Relaxed point defects in InCu3O6 (R-3)

Each is one defect in a periodic cell, named by the atoms that it adds and removes. Nearby atoms may have rearranged, and its site needn't be the most stable one. Unless it was free, the lattice is the bulk crystal's, which may come from another functional.

One O vacancy (Cu24In8O47), relaxed in r2SCAN:
79
Lattice="7.0653 4.0791 5.1355 -7.0653 4.0791 5.1355 0 -8.1583 5.1355" pbc="T T T"
In 3.474 2.003 2.526
Cu -1.641 -1.212 2.571
O -0.658 -2.567 3.436
O 2.29 0.456 3.384
O -1.696 1.742 3.507
O 1.501 -1.676 4.228
O 0.661 2.164 4.214
O -2.007 -0.751 4.327
Cu -1.664 -4.791 5.02
Cu 1.774 0.942 5.046
Cu -0.018 -2.304 5.081
Cu -1.748 0.886 5.15
Cu -5.261 0.97 5.15
In 0.039 -8.121 5.162
In -0.041 3.975 5.193
Cu 3.56 3.971 5.155
O 2.14 -3.589 6.001
O 2.735 -0.365 6.015
O -4.193 -0.266 6.044
O -1.392 2.489 6.014
O 5.993 2.475 6.033
O -5.007 3.646 5.953
O -1.03 -6.135 6.126
O -1.507 -3.241 6.076
O 1.941 3.832 6.104
O 1.467 -5.931 6.732
O 5.166 0.248 6.709
O 1.302 1.537 6.698
O -2.75 4.388 6.689
O -1.809 -0.002 6.764
O -5.802 1.449 6.796
O 0.41 -1.979 6.875
O 4.274 4.044 6.853
Cu 3.571 -0.059 7.593
Cu -5.284 2.997 7.647
Cu -0.117 -6.088 7.7
Cu 1.733 -3.144 7.737
Cu 5.275 -3.095 7.732
Cu -3.452 -0.093 7.704
In 0.159 0.171 7.716
Cu 1.789 2.988 7.702
Cu -1.851 3.093 7.678
In 3.498 5.895 7.67
Cu 0.025 6.079 7.741
Cu -1.092 -2.623 7.802
O -4.031 -4.415 8.492
O 2.058 -0.596 8.49
O -0.731 1.944 8.549
O 2.827 -4.349 8.62
O 5.836 -1.575 8.596
O -5.06 -0.367 8.581
O -1.587 5.831 8.594
O 2.39 4.421 8.697
O -0.767 -1.252 8.927
O -1.801 -3.629 9.2
O 4.25 0.339 9.198
O -5.772 -2.664 9.308
O 1.587 2.069 9.288
O -2.409 3.599 9.324
O 5.152 -3.818 9.405
O 1.259 -2.696 9.431
O -2.777 0.167 9.365
O 0.775 6.294 9.37
Cu -3.402 -4.085 10.156
Cu -5.317 -1.094 10.231
Cu 1.84 -1.135 10.241
In -3.565 1.945 10.234
Cu -0.019 1.965 10.236
Cu -1.73 5.078 10.22
In 3.521 2.031 10.253
Cu -1.676 -0.94 10.401
O 2.611 0.312 11.178
O -1.608 1.694 11.17
O -0.708 -2.268 11.258
O 0.765 2.009 11.876
O 1.606 -1.755 11.953
O -2.435 -0.497 11.956
In 0.097 3.862 12.712
Cu 1.899 0.842 12.78
